Relaxed crystal structures

LaMg3NiIn (Cmcm), relaxed in r2SCAN:
{"group": "Cmcm", "cell": {"a": 4.054, "b": 17.08, "c": 7.827}, "sites": [["La", "4c", 0, 0.3766, 0.25], ["Ni", "4c", 0, 0.7442, 0.25], ["In", "4a", 0, 0, 0], ["Mg", "4c", 0, 0.5856, 0.25], ["Mg", "8f", 0, 0.1919, 0.0611]]}

LaMg2NiIn2 (Cmcm), relaxed in r2SCAN:
{"group": "Cmcm", "cell": {"a": 4.36, "b": 16.84, "c": 7.392}, "sites": [["La", "4c", 0, 0.3818, 0.25], ["Ni", "4c", 0, 0.7384, 0.25], ["In", "4a", 0, 0, 0], ["In", "4c", 0, 0.5868, 0.25], ["Mg", "8f", 0, 0.1917, 0.0566]]}

LaMgNiIn3 (Cmcm), relaxed in r2SCAN:
{"group": "Cmcm", "cell": {"a": 4.492, "b": 17.015, "c": 7.15}, "sites": [["La", "4c", 0, 0.3751, 0.25], ["Ni", "4c", 0, 0.7236, 0.25], ["Mg", "4a", 0, 0, 0], ["In", "4c", 0, 0.5726, 0.25], ["In", "8f", 0, 0.1867, 0.0477]]}

LaMg2NiIn2 (Cmcm), relaxed in r2SCAN:
{"group": "Cmcm", "cell": {"a": 4.376, "b": 17.168, "c": 7.342}, "sites": [["La", "4c", 0, 0.372, 0.25], ["Ni", "4c", 0, 0.7314, 0.25], ["Mg", "4a", 0, 0, 0], ["Mg", "4c", 0, 0.5811, 0.25], ["In", "8f", 0, 0.1866, 0.0526]]}

CaMg2NiIn2 (Cmcm), relaxed in r2SCAN:
{"group": "Cmcm", "cell": {"a": 4.257, "b": 16.906, "c": 7.462}, "sites": [["Ca", "4c", 0, 0.37, 0.25], ["Ni", "4c", 0, 0.7341, 0.25], ["Mg", "4a", 0, 0, 0], ["Mg", "4c", 0, 0.582, 0.25], ["In", "8f", 0, 0.1864, 0.0523]]}

LiLaMgNiIn2 (Cmcm), relaxed in PBE:
{"group": "Cmcm", "cell": {"a": 4.391, "b": 16.904, "c": 7.559}, "sites": [["La", "4c", 0, 0.3667, 0.25], ["Ni", "4c", 0, 0.7377, 0.25], ["Li", "4a", 0, 0, 0], ["Mg", "4c", 0, 0.5812, 0.25], ["In", "8f", 0, 0.1824, 0.0545]]}

LaNiIn3Sn (Cmcm), relaxed in r2SCAN:
{"group": "Cmcm", "cell": {"a": 4.557, "b": 16.854, "c": 7.253}, "sites": [["La", "4c", 0, 0.3856, 0.25], ["Ni", "4c", 0, 0.7233, 0.25], ["In", "4a", 0, 0, 0], ["Sn", "4c", 0, 0.5764, 0.25], ["In", "8f", 0, 0.1902, 0.0472]]}

LaMgNiAgIn2 (Cmcm), relaxed in r2SCAN:
{"group": "Cmcm", "cell": {"a": 4.31, "b": 16.782, "c": 7.361}, "sites": [["La", "4c", 0, 0.3715, 0.25], ["Ni", "4c", 0, 0.7354, 0.25], ["Mg", "4a", 0, 0, 0], ["Ag", "4c", 0, 0.5734, 0.25], ["In", "8f", 0, 0.1832, 0.0566]]}

LaMg3NiIn (Cmcm), relaxed in PBE:
{"group": "Cmcm", "cell": {"a": 4.243, "b": 17.09, "c": 7.622}, "sites": [["La", "4c", 0, 0.3754, 0.25], ["Ni", "4c", 0, 0.7434, 0.25], ["Mg", "4a", 0, 0, 0], ["In", "4c", 0, 0.5836, 0.25], ["Mg", "8f", 0, 0.1911, 0.0599]]}

SrNiSn4 (Cmcm), relaxed in PBE:
{"group": "Cmcm", "cell": {"a": 4.496, "b": 18.536, "c": 7.255}, "sites": [["Sr", "4c", 0, 0.3839, 0.25], ["Ni", "4c", 0, 0.715, 0.25], ["Sn", "4a", 0, 0, 0], ["Sn", "4c", 0, 0.5748, 0.25], ["Sn", "8f", 0, 0.1918, 0.0403]]}

SrNiPbSn3 (Cmcm), relaxed in PBE:
{"group": "Cmcm", "cell": {"a": 4.502, "b": 18.926, "c": 7.322}, "sites": [["Sr", "4c", 0, 0.3787, 0.25], ["Ni", "4c", 0, 0.7213, 0.25], ["Pb", "4a", 0, 0, 0], ["Sn", "4c", 0, 0.5826, 0.25], ["Sn", "8f", 0, 0.1929, 0.0433]]}

SrNiInSn3 (Cmcm), relaxed in r2SCAN:
{"group": "Cmcm", "cell": {"a": 4.497, "b": 18.055, "c": 7.178}, "sites": [["Sr", "4c", 0, 0.3823, 0.25], ["Ni", "4c", 0, 0.7129, 0.25], ["In", "4a", 0, 0, 0], ["Sn", "4c", 0, 0.5718, 0.25], ["Sn", "8f", 0, 0.1911, 0.0405]]}

BaNiSn4 (Cmcm), relaxed in r2SCAN:
{"group": "Cmcm", "cell": {"a": 4.55, "b": 18.575, "c": 7.26}, "sites": [["Ba", "4c", 0, 0.3861, 0.25], ["Ni", "4c", 0, 0.7152, 0.25], ["Sn", "4a", 0, 0, 0], ["Sn", "4c", 0, 0.5773, 0.25], ["Sn", "8f", 0, 0.1945, 0.0454]]}

BaNiPbSn3 (Cmcm), relaxed in r2SCAN:
{"group": "Cmcm", "cell": {"a": 4.553, "b": 18.761, "c": 7.353}, "sites": [["Ba", "4c", 0, 0.3837, 0.25], ["Ni", "4c", 0, 0.7196, 0.25], ["Pb", "4a", 0, 0, 0], ["Sn", "4c", 0, 0.5826, 0.25], ["Sn", "8f", 0, 0.1949, 0.0473]]}

BaNiPbSn3 (Cmcm), relaxed in PBE:
{"group": "Cmcm", "cell": {"a": 4.61, "b": 18.789, "c": 7.415}, "sites": [["Ba", "4c", 0, 0.3824, 0.25], ["Ni", "4c", 0, 0.7206, 0.25], ["Pb", "4a", 0, 0, 0], ["Sn", "4c", 0, 0.5822, 0.25], ["Sn", "8f", 0, 0.1937, 0.0467]]}
